Relaxed structures: F-43m GaAs(110) on C2/c ZrMo2O8(001)

2 cells of GaAs(110) on 1 of ZrMo2O8(001), with [1-1-2] along [1-10]; the film is strained by +1.6% and −1.7% in the plane and −0.1% along its normal. The learned potential PET-MAD placed the film on the substrate, for up to three pairs of terminations. DFT then relaxed up to 6 Å on each side of the interface, with the rest of the substrate held and the rest of the film rigid, and the same atoms of each slab alone.

The strained slab of F-43m GaAs(110) alone (24 As and 24 Ga atoms), relaxed in r2SCAN+rVV10:
48
Lattice="6.9537 0 0 2.5202 6.481 0 0 0 35.84" pbc="T T F"
As 0.701 1.019 6.721
As 5.438 4.26 6.721
Ga 5.543 1.954 7.398
Ga 3.326 5.192 7.398
Ga 1.719 1.721 8.86
Ga 6.455 4.962 8.859
As 4.024 0.919 8.963
As 1.806 4.159 8.964
As 0.572 0.943 10.923
As 5.308 4.183 10.923
Ga 5.214 1.74 10.956
Ga 2.997 4.981 10.956
As 4.023 0.935 12.932
Ga 1.721 1.739 12.932
As 1.807 4.176 12.932
Ga 6.458 4.98 12.932
As 0.547 0.935 14.927
Ga 5.198 1.739 14.927
As 5.284 4.176 14.927
Ga 2.981 4.98 14.927
As 4.023 0.935 16.922
Ga 1.721 1.739 16.922
As 1.807 4.176 16.922
Ga 6.458 4.98 16.922
As 0.547 0.935 18.916
Ga 5.198 1.739 18.916
As 5.284 4.176 18.916
Ga 2.981 4.98 18.916
As 4.023 0.935 20.911
Ga 1.721 1.739 20.911
As 1.807 4.176 20.911
Ga 6.458 4.98 20.911
As 0.547 0.935 22.906
Ga 5.198 1.739 22.906
As 5.284 4.176 22.906
Ga 2.981 4.98 22.906
As 4.048 0.947 24.915
Ga 1.737 1.744 24.882
As 1.831 4.187 24.915
Ga 6.473 4.985 24.882
As 0.544 0.923 26.875
As 5.281 4.163 26.875
Ga 5.192 1.723 26.977
Ga 2.975 4.964 26.977
Ga 2.062 1.963 28.441
Ga 6.799 5.203 28.441
As 4.173 1.028 29.119
As 1.956 4.268 29.119
